Relaxed structures from a DFT study of one CO2 molecule in amorphous SiO2 of low density

They can include metastable forms, forms that only their symmetry keeps from distorting, and reference structures, such as a clean host or a free molecule. Many lattices were held, and may come from another functional. Learned potentials proposed many of the starting structures, and made any amorphous part.

A cell of the film with one added CO2 (1 C, 74 O and 36 Si atoms), relaxed in r2SCAN+rVV10:
111
Lattice="12.0063 -0.0987 -0.417 -0.0958 12.1549 0.129 -0.4126 0.1279 12.502" pbc="T T T"
O 10.198 1.196 -0.225
O 7.923 2.517 -0.082
Si 7.582 4.074 -0.041
O 1.878 4.344 0.015
Si 10.813 10.115 0.102
O 11.825 11.388 0.12
O 8.916 4.936 0.345
O 1.63 7.004 0.292
O 11.698 8.774 0.276
O 7.891 12.047 0.283
O 0.769 1.855 0.499
Si 0.596 3.466 0.503
Si 1.279 8.527 0.711
O 7.239 9.529 0.698
Si 7.132 7.919 0.772
O 6.464 4.31 1.109
O 9.692 10.314 1.253
Si 8.123 10.766 1.26
O 8.522 7.338 1.394
Si 9.121 5.859 1.674
O 5.878 7.526 1.723
O 0.209 3.972 1.972
O 10.676 5.965 2.072
O 1.807 8.682 2.231
Si 6.739 4.466 2.694
O 8.23 5.143 2.843
O 7.697 11.125 2.791
Si -0.016 5.226 2.953
O 1.254 6.216 3.033
Si 5.303 7.023 3.158
O 3.719 7.22 3.242
O 5.605 5.433 3.303
Si 2.15 7.54 3.335
O 6.744 2.999 3.363
O 8.566 1.085 4.012
O 11.73 4.447 3.971
Si 8.34 11.609 4.209
O 2.087 2.52 4.443
O 6.036 7.855 4.358
O 9.696 10.726 4.399
Si 7.538 2.241 4.548
O 8.662 8.24 4.495
C 1.131 1.917 4.735
O 11.307 8.579 4.675
O 1.807 8.078 4.82
O 0.177 1.305 5.029
Si 9.867 9.229 5.008
Si 7.36 7.573 5.242
O 8.332 3.376 5.359
Si 11.4 5.009 5.44
O 7.394 5.957 5.39
O 6.456 1.53 5.52
O 9.87 5.468 5.53
O 7.449 11.327 5.56
Si 0.555 7.964 5.839
Si 8.44 4.862 5.946
O 0.298 6.4 6.158
Si 6.515 0.109 6.291
O 4.987 11.52 6.296
O 11.63 3.802 6.461
O 9.777 9.315 6.627
O 7.405 8.192 6.759
O 3.257 9.591 7.106
O 2.56 12.152 7.181
O 0.881 8.641 7.274
Si 3.799 11.095 7.282
O 8.23 4.737 7.55
Si 8.822 8.415 7.561
O 6.921 0.429 7.845
O 1.356 2.215 7.831
O 10.794 1.677 7.891
O 9.523 6.978 7.852
Si -0.077 2.932 8.101
Si 2.226 8.854 8.134
Si 1.851 0.735 8.253
Si 8.758 5.791 8.654
O 2.864 7.453 8.654
Si 11.129 0.369 8.808
O 4.406 11.13 8.782
O 0.427 12.028 8.769
O 9.812 11.478 8.918
O 8.671 9.098 8.988
Si 6.956 0.34 9.475
O 2.9 0.893 9.493
O -0.012 3.789 9.46
O 7.609 6.516 9.506
O 1.964 9.743 9.491
O 9.733 4.996 9.634
O 5.059 6.539 9.794
Si 8.887 10.457 9.787
O 7.379 11.009 9.984
Si 4.034 12.079 10.041
Si 11.193 4.589 10.11
Si 3.595 7.114 10.065
O 5.524 0.693 10.184
O 11.456 0.849 10.316
O 8.022 1.289 10.27
Si 6.439 6.321 10.586
O 0.115 5.987 10.792
O 2.764 6.019 10.903
O 3.671 8.466 10.971
Si 2.678 9.748 10.975
O 6.549 4.782 11.093
O 9.61 10.18 11.192
O 3.524 11.108 11.228
O 11.01 3.802 11.511
Si 1.416 5.914 11.762
O 6.533 7.383 11.806
Si 11.292 0.857 11.916
Si 8.219 1.309 11.9
O 1.598 9.642 12.162

A cell of the film with one added CO2 (1 C, 74 O and 36 Si atoms), relaxed in r2SCAN+rVV10:
111
Lattice="12.0063 -0.0987 -0.417 -0.0958 12.1549 0.129 -0.4126 0.1279 12.502" pbc="T T T"
O 10.195 1.145 -0.177
O 7.947 2.509 -0.064
Si 7.654 4.076 -0.042
O 4.064 1.721 0.091
Si 10.82 10.114 0.099
O 11.846 11.377 0.118
O 1.625 7.012 0.276
O 11.699 8.772 0.292
O 7.867 12.04 0.299
O 8.99 4.915 0.372
O 0.755 1.868 0.503
Si 0.531 3.472 0.474
Si 7.131 7.908 0.729
Si 1.281 8.535 0.705
O 7.233 9.52 0.676
O 6.511 4.328 1.086
O 9.689 10.315 1.239
O 8.535 7.342 1.332
Si 8.115 10.75 1.26
Si 9.152 5.885 1.671
O 5.896 7.5 1.698
O 0.198 4.025 1.936
O 10.697 6.026 2.089
O 1.838 8.688 2.214
Si 6.776 4.475 2.677
O 8.247 5.188 2.84
O 7.702 11.082 2.802
Si -0.003 5.258 2.944
O 1.283 6.228 3.023
Si 5.326 7.008 3.137
O 3.746 7.219 3.228
O 6.808 3.002 3.335
O 5.617 5.414 3.285
Si 2.18 7.55 3.321
O 8.599 1.056 3.986
O 11.748 4.466 3.952
Si 8.346 11.583 4.214
O 6.071 7.829 4.337
O 9.7 10.701 4.425
Si 7.608 2.245 4.518
O 8.694 8.212 4.471
O 11.339 8.559 4.654
O 1.844 8.087 4.808
Si 9.895 9.191 5.004
Si 7.394 7.548 5.222
O 8.444 3.374 5.295
Si 11.459 4.997 5.439
O 7.444 5.933 5.376
O 6.532 1.582 5.528
O 9.935 5.471 5.582
O 7.45 11.344 5.572
Si 0.593 7.957 5.827
Si 8.497 4.845 5.932
O 0.36 6.39 6.153
Si 6.542 0.162 6.3
O 4.985 11.636 6.298
O 11.717 3.76 6.418
O 9.821 9.237 6.625
O 7.429 8.178 6.734
O 3.2 9.752 7.04
O 2.7 0.179 7.136
O 0.905 8.649 7.258
Si 3.795 11.224 7.287
O 8.229 4.676 7.525
Si 8.835 8.375 7.564
O 6.942 0.464 7.859
O 10.81 1.694 7.897
O 9.48 6.921 7.9
O 1.379 2.328 8.105
Si 2.263 8.923 8.082
Si -0.1 2.997 8.16
Si 1.883 0.82 8.383
O 3.002 7.548 8.528
Si 8.624 5.764 8.654
Si 11.144 0.388 8.818
O 4.424 11.16 8.779
O 0.462 12.069 8.806
O 9.843 11.476 8.902
O 8.698 9.091 8.976
O -0.238 3.958 9.437
O 7.398 6.532 9.354
Si 6.984 0.341 9.486
O 1.992 9.746 9.479
O 2.924 0.87 9.639
O 9.462 4.991 9.778
Si 8.917 10.453 9.77
O 4.91 6.354 9.915
Si 3.498 7.078 10.002
O 7.409 11.005 9.963
Si 4.075 12.038 10.094
O 5.559 0.669 10.224
Si 10.958 4.625 10.178
O 11.435 0.874 10.329
O 8.05 1.28 10.292
O 2.424 6.072 10.64
Si 6.369 6.287 10.569
O -0.196 6.058 10.929
O 3.612 8.376 10.981
Si 2.686 9.705 10.973
O 4.008 3.572 11.055
O 6.665 4.779 11.079
O 9.634 10.181 11.18
O 3.607 11.011 11.245
O 10.89 3.733 11.523
Si 1.232 5.954 11.694
C 3.826 2.717 11.829
O 6.514 7.382 11.758
Si 11.292 0.85 11.933
Si 8.225 1.29 11.925
O 1.581 9.648 12.14
O 1.363 4.486 12.403

A cell of the film with one added CO2 (1 C, 74 O and 36 Si atoms), relaxed in r2SCAN+rVV10:
111
Lattice="12.0063 -0.0987 -0.417 -0.0958 12.1549 0.129 -0.4126 0.1279 12.502" pbc="T T T"
O 10.195 1.145 -0.173
O 7.946 2.507 -0.062
Si 7.656 4.075 -0.04
O 4.013 1.796 0.065
Si 10.821 10.113 0.1
O 11.847 11.376 0.119
O 1.625 7.013 0.275
O 11.699 8.771 0.293
O 7.867 12.038 0.302
O 8.992 4.912 0.375
O 0.755 1.867 0.502
Si 0.532 3.471 0.474
Si 7.133 7.906 0.73
Si 1.281 8.535 0.706
O 7.234 9.518 0.679
O 6.512 4.329 1.088
O 9.69 10.314 1.24
O 8.537 7.34 1.331
Si 8.116 10.748 1.262
Si 9.154 5.883 1.672
O 5.899 7.496 1.699
O 0.201 4.023 1.937
O 10.7 6.023 2.091
O 1.838 8.687 2.215
Si 6.778 4.474 2.679
O 8.249 5.188 2.842
O 7.703 11.08 2.805
Si 0 5.256 2.945
O 1.286 6.225 3.022
Si 5.328 7.005 3.138
O 3.748 7.219 3.228
O 6.812 3.001 3.336
O 5.618 5.411 3.288
Si 2.182 7.549 3.322
O 8.601 1.054 3.988
O 11.752 4.465 3.953
Si 8.347 11.581 4.217
O 6.073 7.826 4.337
O 9.701 10.698 4.427
Si 7.612 2.244 4.519
O 8.696 8.208 4.472
O 11.341 8.556 4.656
O 1.846 8.084 4.809
Si 9.897 9.189 5.006
Si 7.396 7.545 5.223
O 8.449 3.372 5.295
Si 11.462 4.995 5.441
O 7.446 5.93 5.379
O 6.535 1.583 5.53
O 9.938 5.469 5.585
O 7.45 11.344 5.574
Si 0.595 7.955 5.829
Si 8.501 4.842 5.934
O 0.363 6.388 6.156
Si 6.544 0.162 6.302
O 4.986 11.639 6.3
O 11.721 3.757 6.42
O 9.822 9.234 6.627
O 7.43 8.177 6.734
O 3.2 9.755 7.041
O 2.701 0.182 7.14
O 0.907 8.649 7.259
Si 3.796 11.227 7.289
O 8.231 4.672 7.526
Si 8.835 8.372 7.566
O 6.943 0.465 7.861
O 10.811 1.693 7.897
O 9.479 6.918 7.902
O 1.38 2.329 8.115
Si 2.264 8.925 8.083
Si -0.1 2.996 8.163
Si 1.884 0.82 8.388
O 3.005 7.55 8.528
Si 8.623 5.761 8.655
Si 11.143 0.386 8.818
O 4.426 11.161 8.78
O 0.463 12.068 8.81
O 9.844 11.473 8.901
O 8.699 9.088 8.978
O -0.243 3.959 9.439
O 7.395 6.529 9.353
Si 6.985 0.34 9.488
O 1.994 9.747 9.481
O 2.925 0.867 9.644
O 9.458 4.992 9.782
Si 8.918 10.451 9.77
O 4.909 6.354 9.918
Si 3.497 7.078 10.002
O 7.41 11.003 9.963
Si 4.077 12.037 10.097
O 5.561 0.668 10.228
Si 10.955 4.625 10.181
O 11.431 0.873 10.331
O 8.052 1.278 10.294
O 2.42 6.072 10.637
Si 6.369 6.286 10.57
O -0.2 6.059 10.931
O 3.985 3.582 10.965
O 3.611 8.374 10.984
Si 2.687 9.704 10.975
O 6.664 4.778 11.082
O 9.634 10.181 11.18
O 3.611 11.008 11.248
O 10.89 3.732 11.526
Si 1.23 5.954 11.693
C 3.787 2.759 11.769
O 6.517 7.383 11.758
Si 11.291 0.849 11.935
Si 8.226 1.288 11.928
O 1.581 9.649 12.142
O 1.362 4.486 12.4

A cell of the film with one added CO2 (1 C, 74 O and 36 Si atoms), relaxed in r2SCAN+rVV10:
111
Lattice="12.0063 -0.0987 -0.417 -0.0958 12.1549 0.129 -0.4126 0.1279 12.502" pbc="T T T"
O 10.196 1.145 -0.172
O 7.947 2.509 -0.057
O 4.023 1.819 0.024
Si 7.653 4.076 -0.034
Si 10.821 10.114 0.107
O 11.847 11.376 0.124
O 1.624 7.011 0.285
O 11.699 8.771 0.3
O 7.867 12.04 0.308
O 8.989 4.915 0.378
O 0.757 1.866 0.508
Si 0.536 3.47 0.481
Si 7.133 7.908 0.738
Si 1.281 8.534 0.713
O 7.235 9.52 0.685
O 6.51 4.328 1.094
O 9.69 10.316 1.247
O 8.537 7.341 1.341
Si 8.116 10.75 1.268
Si 9.153 5.883 1.678
O 5.899 7.499 1.707
O 0.205 4.022 1.944
O 10.699 6.021 2.095
O 1.838 8.688 2.221
Si 6.777 4.474 2.686
O 8.249 5.186 2.848
O 7.703 11.082 2.81
Si 0 5.256 2.951
O 1.284 6.227 3.03
Si 5.327 7.007 3.146
O 3.747 7.219 3.235
O 6.81 3.001 3.344
O 5.618 5.413 3.294
Si 2.181 7.55 3.328
O 8.601 1.056 3.994
O 11.751 4.464 3.959
Si 8.347 11.582 4.222
O 6.071 7.828 4.346
O 9.702 10.699 4.433
Si 7.61 2.244 4.526
O 8.694 8.211 4.479
O 11.339 8.557 4.661
O 1.845 8.086 4.815
Si 9.896 9.19 5.012
Si 7.394 7.546 5.23
O 8.446 3.373 5.303
Si 11.459 4.996 5.445
O 7.444 5.931 5.384
O 6.533 1.581 5.535
O 9.936 5.471 5.587
O 7.451 11.343 5.579
Si 0.593 7.956 5.834
Si 8.499 4.844 5.939
O 0.361 6.389 6.16
Si 6.543 0.16 6.306
O 4.986 11.634 6.303
O 11.715 3.76 6.427
O 9.821 9.236 6.633
O 7.431 8.176 6.742
O 3.201 9.748 7.046
O 2.699 0.174 7.138
O 0.904 8.649 7.264
Si 3.796 11.221 7.291
O 8.232 4.676 7.532
Si 8.836 8.373 7.572
O 6.942 0.463 7.866
O 10.809 1.693 7.904
O 9.483 6.92 7.908
O 1.378 2.324 8.107
Si 2.262 8.922 8.088
Si -0.1 2.994 8.166
Si 1.881 0.816 8.384
O 3 7.548 8.536
Si 8.628 5.762 8.662
Si 11.143 0.386 8.823
O 4.424 11.157 8.783
O 0.46 12.065 8.809
O 9.842 11.474 8.91
O 8.699 9.089 8.985
O -0.233 3.953 9.446
O 7.404 6.53 9.365
Si 6.983 0.339 9.493
O 1.992 9.747 9.485
O 2.922 0.865 9.64
O 9.467 4.988 9.784
Si 8.917 10.451 9.778
O 4.915 6.362 9.919
Si 3.5 7.081 10.009
O 7.409 11.003 9.971
Si 4.074 12.036 10.097
O 5.557 0.667 10.23
Si 10.962 4.622 10.185
O 11.437 0.872 10.335
O 8.048 1.279 10.299
Si 6.372 6.287 10.578
O 2.429 6.074 10.652
O 3.979 3.587 10.902
O -0.192 6.056 10.934
O 3.614 8.379 10.988
Si 2.685 9.706 10.979
O 6.659 4.777 11.088
O 9.633 10.18 11.188
O 3.605 11.012 11.251
O 10.894 3.733 11.532
C 3.789 2.773 11.717
Si 1.235 5.954 11.702
O 6.518 7.382 11.767
Si 11.293 0.849 11.939
Si 8.226 1.289 11.932
O 1.58 9.646 12.147
O 1.367 4.485 12.408

A cell of the film with one added CO2 (1 C, 74 O and 36 Si atoms), relaxed in r2SCAN+rVV10:
111
Lattice="12.0063 -0.0987 -0.417 -0.0958 12.1549 0.129 -0.4126 0.1279 12.502" pbc="T T T"
O 10.199 1.228 -0.262
O 7.909 2.52 -0.125
Si 7.562 4.076 -0.081
O 1.903 4.35 -0.02
Si 10.817 10.13 0.065
O 11.821 11.41 0.089
O 11.706 8.792 0.237
O 7.901 12.054 0.241
O 8.892 4.942 0.312
O 1.622 7.011 0.258
O 0.776 1.878 0.444
Si 0.601 3.49 0.46
Si 7.128 7.924 0.741
Si 1.285 8.537 0.677
O 7.24 9.534 0.665
C 4.082 2.46 0.77
O 6.436 4.295 1.07
O 9.694 10.32 1.216
Si 8.126 10.773 1.219
O 8.508 7.337 1.379
Si 9.104 5.854 1.648
O 5.862 7.531 1.677
O 3.753 2.76 1.851
O 0.205 3.997 1.922
O 10.655 5.958 2.055
O 1.807 8.695 2.198
Si 6.714 4.46 2.657
O 7.694 11.139 2.747
O 8.207 5.128 2.806
Si -0.021 5.233 2.922
O 1.24 6.236 2.993
Si 5.294 7.032 3.117
O 3.71 7.227 3.21
O 6.714 2.991 3.324
O 5.591 5.441 3.264
Si 2.142 7.552 3.303
O 11.756 4.449 3.94
O 8.554 1.098 3.978
Si 8.334 11.621 4.166
O 6.034 7.871 4.309
O 9.698 10.748 4.352
Si 7.512 2.244 4.513
O 8.66 8.262 4.458
O 11.307 8.602 4.653
O 1.8 8.085 4.79
Si 9.864 9.252 4.972
Si 7.355 7.594 5.201
O 8.292 3.386 5.323
Si 11.396 5.013 5.4
O 7.389 5.979 5.353
O 6.435 1.519 5.48
O 9.86 5.461 5.457
O 7.448 11.327 5.516
Si 0.55 7.974 5.812
Si 8.431 4.875 5.899
O 0.278 6.413 6.128
Si 6.513 0.1 6.256
O 4.994 11.494 6.275
O 11.602 3.824 6.446
O 9.761 9.354 6.589
O 7.392 8.22 6.717
O 3.282 9.559 7.099
O 2.555 12.109 7.143
O 0.886 8.645 7.249
Si 3.806 11.073 7.264
O 8.235 4.755 7.506
Si 8.811 8.441 7.516
O 1.349 2.196 7.738
O 6.934 0.428 7.802
O 10.797 1.68 7.848
O 9.518 7.003 7.78
Si -0.064 2.927 8.052
Si 2.228 8.846 8.118
Si 1.852 0.729 8.193
Si 8.789 5.806 8.599
O 2.846 7.442 8.657
O 0.428 12.031 8.734
Si 11.13 0.374 8.77
O 4.406 11.137 8.764
O 9.811 11.483 8.879
O 8.67 9.104 8.954
Si 6.961 0.347 9.433
O 2.901 0.917 9.429
O 0.046 3.755 9.427
O 9.811 5.02 9.534
O 7.657 6.507 9.493
O 1.965 9.751 9.464
O 5.093 6.584 9.739
Si 8.888 10.465 9.751
O 7.38 11.016 9.949
Si 11.255 4.598 10.041
Si 3.628 7.14 10.049
Si 4.032 12.113 10.007
O 5.532 0.712 10.134
O 8.032 1.294 10.228
O 11.449 0.855 10.278
Si 6.461 6.334 10.547
O 0.197 5.985 10.71
O 2.843 6.045 10.934
O 3.705 8.508 10.932
Si 2.69 9.774 10.943
O 6.529 4.793 11.058
O 9.614 10.192 11.156
O 3.509 11.15 11.197
O 11.032 3.846 11.457
Si 1.459 5.926 11.731
O 6.548 7.391 11.772
Si 11.29 0.877 11.877
Si 8.221 1.32 11.857
O 1.615 9.648 12.133
O 3.999 2.277 12.195

A cell of the film with one added CO2 (1 C, 74 O and 36 Si atoms), relaxed in r2SCAN+rVV10:
111
Lattice="12.4494 0.5335 -0.5064 0.535 12.3085 0.1234 -0.499 0.114 12.1183" pbc="T T T"
O 7.392 6.504 -0.124
O 11.625 1.929 -0.029
Si 11.583 10.514 0.039
Si 7.785 3.298 0.056
Si 4.273 9.168 0.074
Si 10.778 3.226 0.42
O 11.169 6.373 0.643
O 9.211 2.822 0.678
Si 6.343 5.658 0.795
O 2.918 9.684 0.785
O 10.363 10.083 1.004
O 6.963 4.198 1.127
O 1.228 7.668 1.228
Si 2.053 6.273 1.268
O 5.174 8.559 1.274
O 0.44 10.138 1.496
O 11.475 3.983 1.688
Si 1.693 9.155 1.687
Si 11.987 5.533 1.788
O 1.132 5.137 1.959
O 3.428 6.596 2.073
O 6.024 6.34 2.23
Si 4.815 7.404 2.365
Si 10.292 9.875 2.605
O 8.742 9.594 3.024
O 11.262 8.671 3.07
O 2.141 9.083 3.228
O 11.693 6.121 3.257
O 10.784 11.217 3.397
O 4.628 8.124 3.79
O 6.639 10.905 4.048
Si 11.682 7.501 4.103
O 3.964 10.663 4.102
Si 3.416 9.133 4.212
Si 7.963 10.03 4.375
O 9.531 0.937 4.814
Si 5.265 11.235 4.855
Si 10.392 11.663 4.904
O 4.692 0.522 5.038
O 0.687 7.242 5.256
O 10.575 7.452 5.285
O 7.51 8.762 5.254
O 9.014 10.883 5.292
O 7.029 1.646 5.549
O 2.922 8.645 5.653
O 9.026 3.327 5.76
Si 8.618 1.762 5.851
O 11.566 11.299 5.944
Si 5.61 1.221 6.191
O 0.347 4.037 6.203
O 5.226 10.448 6.279
Si 1.701 7.865 6.359
O 4.84 2.495 6.812
O 7.535 5.275 6.808
Si 10.204 7.041 6.801
Si 7.451 8.477 6.843
C -0.084 3.229 6.929
O 10.098 5.426 6.925
Si 8.865 4.397 6.961
O 11.935 2.945 7.14
O 6.208 7.46 7.105
O 2.317 6.655 7.248
O 0.936 9 7.216
Si 12.484 10.795 7.16
O 8.855 7.79 7.27
O 8.91 1.21 7.358
O 6.416 12.409 7.473
O 5.176 5.004 7.672
Si 6.427 5.992 7.74
O 7.236 9.822 7.741
Si 5.983 10.85 7.652
O 11.378 7.443 7.811
O 2.918 4.016 7.917
Si 4.486 3.575 7.965
O 0.962 11.476 8.26
O 8.748 3.601 8.366
Si 2.394 5.492 8.377
O 11.595 10.274 8.429
Si 8.668 2.021 8.748
O 0.896 5.275 8.945
O 4.997 10.719 8.914
O 7.212 1.613 9.313
O 6.826 6.263 9.282
O 4.946 2.951 9.397
Si -0.101 6.407 9.499
O 3.343 5.976 9.602
Si 12.384 9.698 9.738
O 9.818 1.737 9.812
Si 1.38 11.668 9.833
O 0.669 7.756 9.957
O 2.941 12.073 9.957
Si 5.839 1.811 10.154
Si 4.464 11.546 10.2
O 4.934 0.481 10.31
O 11.613 6.36 10.271
O -0.115 0.414 10.485
O 9.066 6.575 10.586
O 1.126 10.225 10.553
Si 7.574 5.973 10.665
Si 10.932 1.105 10.78
O 7.567 4.362 10.884
O 11.351 9.543 10.976
Si 3.349 6.424 11.141
Si 10.415 5.983 11.235
O 3.508 8.042 11.18
O 10.331 4.372 11.293
O 10.831 12.023 11.411
O 4.479 10.526 11.456
O 6.316 2.226 11.653
O 1.973 5.958 11.881
O 4.529 5.672 11.964

A cell of the film with one added CO2 (1 C, 74 O and 36 Si atoms), relaxed in r2SCAN+rVV10:
111
Lattice="12.4494 0.5335 -0.5064 0.535 12.3085 0.1234 -0.499 0.114 12.1183" pbc="T T T"
O 7.386 6.507 -0.116
O 11.624 1.942 -0.028
Si 11.578 10.526 0.044
Si 7.788 3.307 0.057
Si 4.277 9.176 0.083
Si 10.78 3.239 0.426
O 9.213 2.838 0.679
O 11.166 6.387 0.657
Si 6.336 5.659 0.801
O 2.922 9.696 0.793
O 10.354 10.097 1.006
O 6.957 4.197 1.129
O 1.228 7.68 1.221
Si 2.05 6.284 1.269
O 5.18 8.569 1.284
O 0.437 10.147 1.497
O 11.477 3.994 1.695
Si 1.692 9.166 1.687
O 5.745 12.506 1.665
Si 11.985 5.545 1.801
C 6.898 12.556 1.847
O 1.129 5.154 1.969
O 8.052 12.613 2.033
O 3.426 6.608 2.072
O 6.018 6.342 2.235
Si 4.813 7.412 2.37
Si 10.286 9.884 2.606
O 8.739 9.592 3.03
O 11.258 8.671 3.054
O 2.133 9.083 3.23
O 11.698 6.123 3.278
O 10.791 11.211 3.41
O 4.622 8.129 3.796
Si 11.674 7.518 4.104
O 3.953 10.667 4.104
O 6.629 10.893 4.054
Si 3.408 9.138 4.214
Si 7.963 10.029 4.383
O 9.524 0.943 4.813
Si 5.253 11.237 4.856
Si 10.386 11.671 4.908
O 4.695 0.526 5.03
O 0.678 7.252 5.265
O 10.569 7.485 5.288
O 7.508 8.763 5.261
O 9.008 10.89 5.295
O 7.023 1.654 5.542
O 2.915 8.653 5.657
Si 8.611 1.773 5.845
O 9.02 3.336 5.756
O 11.556 11.314 5.958
Si 5.605 1.228 6.188
O 5.215 10.458 6.283
Si 1.694 7.879 6.366
O 4.834 2.502 6.809
O 7.541 5.285 6.815
Si 10.202 7.056 6.803
O 10.106 5.443 6.905
Si 7.447 8.482 6.852
Si 8.878 4.412 6.953
O 6.205 7.466 7.112
O 0.931 9.016 7.222
Si 12.479 10.809 7.169
O 2.308 6.666 7.252
O 8.852 7.8 7.28
O 8.906 1.226 7.355
O 6.412 12.418 7.471
O 5.184 5.005 7.678
Si 6.431 5.998 7.746
O 7.228 9.831 7.744
Si 5.976 10.86 7.654
O 11.373 7.46 7.816
O 2.916 4.036 7.906
Si 4.478 3.584 7.961
O 0.959 11.489 8.272
O 8.776 3.617 8.362
Si 2.387 5.502 8.383
O 11.591 10.288 8.438
Si 8.668 2.04 8.745
O 0.891 5.289 8.948
O 4.991 10.732 8.915
O 7.207 1.644 9.306
O 6.826 6.274 9.289
O 4.927 2.954 9.396
Si -0.105 6.419 9.502
O 3.34 5.985 9.606
Si 12.379 9.708 9.746
O 9.816 1.744 9.81
Si 1.379 11.675 9.845
O 0.666 7.768 9.961
O 2.941 12.08 9.973
Si 5.833 1.824 10.148
Si 4.465 11.553 10.209
O 4.945 0.483 10.317
O 11.608 6.381 10.28
O -0.119 0.427 10.488
O 9.062 6.589 10.601
O 1.121 10.235 10.565
Si 7.572 5.983 10.671
Si 10.927 1.115 10.784
O 7.565 4.37 10.884
O 11.343 9.554 10.982
Si 3.345 6.429 11.147
Si 10.414 6 11.247
O 3.506 8.046 11.195
O 10.334 4.388 11.301
O 10.826 12.034 11.414
O 4.489 10.524 11.456
O 6.315 2.235 11.651
O 1.969 5.96 11.884
O 4.525 5.672 11.968

A cell of the film with one added CO2 (1 C, 74 O and 36 Si atoms), relaxed in r2SCAN+rVV10:
111
Lattice="12.4494 0.5335 -0.5064 0.535 12.3085 0.1234 -0.499 0.114 12.1183" pbc="T T T"
O 7.397 6.511 -0.125
C 7.897 10.963 -0.068
O 11.611 1.921 -0.021
Si 11.58 10.501 0.04
Si 7.782 3.301 0.051
Si 4.268 9.172 0.066
Si 10.774 3.225 0.429
O 9.204 2.825 0.68
O 11.172 6.372 0.657
Si 6.345 5.665 0.791
O 2.917 9.687 0.785
O 7.658 11.489 0.946
O 10.363 10.059 1.008
O 6.957 4.201 1.12
O 1.228 7.668 1.227
Si 2.055 6.274 1.268
O 5.179 8.566 1.261
O 0.436 10.135 1.494
O 11.477 3.98 1.695
Si 1.692 9.155 1.687
Si 11.991 5.529 1.799
O 1.136 5.139 1.966
O 3.432 6.604 2.068
O 6.028 6.35 2.225
Si 4.819 7.413 2.358
Si 10.297 9.857 2.614
O 8.755 9.553 3.036
O 11.285 8.661 3.062
O 2.138 9.085 3.228
O 11.709 6.108 3.278
O 10.782 11.203 3.399
O 4.63 8.135 3.781
O 6.639 10.891 4.034
Si 11.693 7.5 4.109
O 3.964 10.671 4.091
Si 3.417 9.143 4.207
Si 7.959 10.016 4.37
O 9.521 0.928 4.81
Si 5.271 11.236 4.842
Si 10.382 11.656 4.903
O 4.702 0.522 5.026
O 0.7 7.234 5.262
O 10.589 7.472 5.292
O 7.5 8.754 5.253
O 9.006 10.874 5.287
O 7.028 1.652 5.554
O 2.926 8.656 5.65
Si 8.617 1.761 5.848
O 9.034 3.322 5.758
O 11.555 11.295 5.947
Si 5.608 1.221 6.187
O 5.224 10.452 6.268
Si 1.71 7.875 6.361
O 4.833 2.493 6.807
O 7.544 5.266 6.811
Si 10.202 7.046 6.804
Si 7.442 8.473 6.843
O 10.109 5.433 6.905
Si 8.884 4.398 6.952
O 6.205 7.45 7.102
O 0.936 9.008 7.213
Si 12.476 10.796 7.16
O 2.326 6.668 7.251
O 8.849 7.79 7.265
O 8.915 1.212 7.358
O 6.412 12.409 7.469
Si 5.975 10.85 7.647
O 5.186 4.998 7.674
Si 6.436 5.986 7.739
O 7.221 9.817 7.739
O 11.361 7.451 7.83
O 2.915 4.032 7.89
Si 4.476 3.579 7.953
O 0.946 11.483 8.264
O 8.782 3.602 8.361
Si 2.391 5.497 8.374
O 11.592 10.27 8.429
Si 8.659 2.026 8.744
O 0.891 5.283 8.929
O 4.969 10.73 8.896
O 7.19 1.639 9.288
O 6.838 6.265 9.28
O 4.915 2.955 9.393
Si -0.104 6.404 9.501
O 3.34 5.972 9.602
Si 12.381 9.692 9.736
O 9.789 1.724 9.827
Si 1.365 11.667 9.838
O 0.67 7.753 9.958
O 2.923 12.082 9.964
Si 5.822 1.824 10.14
Si 4.449 11.554 10.188
O 4.926 0.485 10.307
O 11.626 6.356 10.285
O -0.143 0.405 10.488
O 9.077 6.578 10.594
O 1.121 10.222 10.554
Si 7.583 5.98 10.664
Si 10.907 1.095 10.791
O 7.573 4.368 10.882
O 11.349 9.538 10.975
O 7.634 10.566 11.023
Si 3.347 6.427 11.138
Si 10.423 5.983 11.245
O 3.499 8.046 11.175
O 10.336 4.372 11.302
O 4.475 10.532 11.447
O 10.804 12.015 11.428
O 6.314 2.233 11.637
O 1.974 5.957 11.882
O 4.532 5.683 11.96
